Relaxed crystal structures

In2Te2Se (R-3m), relaxed in r2SCAN:
{"group": "R-3m", "cell": {"a": 4.179, "c": 30.297}, "sites": [["Se", "3a", 0, 0, 0], ["In", "6c", 0, 0, 0.3933], ["Te", "6c", 0, 0, 0.2232]]}

In2TeSe2 (R3m), relaxed in r2SCAN:
{"group": "R3m", "cell": {"a": 4.174, "c": 30.655}, "sites": [["Se", "3a", 0, 0, 0], ["In", "3a", 0, 0, 0.7039], ["Se", "3a", 0, 0, 0.7868], ["In", "3a", 0, 0, 0.5061], ["Te", "3a", 0, 0, 0.2231]]}

RbIn4As3Te2 (P-4m2), relaxed in r2SCAN:
{"group": "P-4m2", "cell": {"a": 4.365, "c": 16.959}, "sites": [["As", "1a", 0, 0, 0], ["In", "2g", 0, 0.5, 0.911], ["As", "2f", 0.5, 0.5, 0.1779], ["In", "2g", 0, 0.5, 0.2668], ["Te", "2e", 0, 0, 0.3709], ["Rb", "1c", 0.5, 0.5, 0.5]]}

CsIn9As8Te2 (I-4m2), relaxed in r2SCAN:
{"group": "I-4m2", "cell": {"a": 4.352, "c": 65.048}, "sites": [["In", "2a", 0, 0, 0], ["In", "4e", 0, 0, 0.4536], ["In", "4e", 0, 0, 0.0929], ["In", "4e", 0, 0, 0.3605], ["In", "4e", 0, 0, 0.1861], ["As", "4f", 0, 0.5, 0.0232], ["As", "4f", 0, 0.5, 0.9303], ["As", "4f", 0, 0.5, 0.1162], ["As", "4f", 0, 0.5, 0.8372], ["Te", "4f", 0, 0.5, 0.2132], ["Cs", "2d", 0, 0.5, 0.75]]}

KIn6As5Te2 (P-4m2), relaxed in r2SCAN:
{"group": "P-4m2", "cell": {"a": 4.34, "c": 22.895}, "sites": [["As", "1a", 0, 0, 0], ["In", "2g", 0, 0.5, 0.9336], ["As", "2f", 0.5, 0.5, 0.1327], ["In", "2g", 0, 0.5, 0.1991], ["As", "2e", 0, 0, 0.2654], ["In", "2g", 0, 0.5, 0.6683], ["Te", "2f", 0.5, 0.5, 0.4095], ["K", "1d", 0, 0, 0.5]]}

RbIn8As7Te2 (P-4m2), relaxed in r2SCAN:
{"group": "P-4m2", "cell": {"a": 4.347, "c": 29.201}, "sites": [["As", "1a", 0, 0, 0], ["In", "2g", 0, 0.5, 0.9481], ["As", "2f", 0.5, 0.5, 0.1039], ["In", "2g", 0, 0.5, 0.1558], ["As", "2e", 0, 0, 0.2078], ["In", "2g", 0, 0.5, 0.7402], ["As", "2f", 0.5, 0.5, 0.3117], ["In", "2g", 0, 0.5, 0.3636], ["Te", "2e", 0, 0, 0.4243], ["Rb", "1c", 0.5, 0.5, 0.5]]}

NaIn7As6Te2 (P-4m2), relaxed in r2SCAN:
{"group": "P-4m2", "cell": {"a": 4.358, "c": 25.878}, "sites": [["In", "1a", 0, 0, 0], ["As", "2g", 0, 0.5, 0.0584], ["In", "2f", 0.5, 0.5, 0.1169], ["As", "2g", 0, 0.5, 0.8247], ["In", "2e", 0, 0, 0.2338], ["As", "2g", 0, 0.5, 0.2922], ["In", "2f", 0.5, 0.5, 0.3506], ["Te", "2g", 0, 0.5, 0.5822], ["Na", "1d", 0, 0, 0.5]]}

CsIn8As7Te2 (P-4m2), relaxed in r2SCAN:
{"group": "P-4m2", "cell": {"a": 4.354, "c": 29.477}, "sites": [["As", "1a", 0, 0, 0], ["In", "2g", 0, 0.5, 0.9486], ["As", "2f", 0.5, 0.5, 0.1027], ["In", "2g", 0, 0.5, 0.1541], ["As", "2e", 0, 0, 0.2054], ["In", "2g", 0, 0.5, 0.7432], ["As", "2f", 0.5, 0.5, 0.3081], ["In", "2g", 0, 0.5, 0.3594], ["Te", "2e", 0, 0, 0.4192], ["Cs", "1c", 0.5, 0.5, 0.5]]}

KIn6SbAs4Te2 (P-4m2), relaxed in r2SCAN:
{"group": "P-4m2", "cell": {"a": 4.39, "c": 23.103}, "sites": [["Sb", "1a", 0, 0, 0], ["In", "2g", 0, 0.5, 0.9255], ["As", "2f", 0.5, 0.5, 0.1397], ["In", "2g", 0, 0.5, 0.2048], ["As", "2e", 0, 0, 0.2696], ["In", "2g", 0, 0.5, 0.6655], ["Te", "2f", 0.5, 0.5, 0.4109], ["K", "1d", 0, 0, 0.5]]}
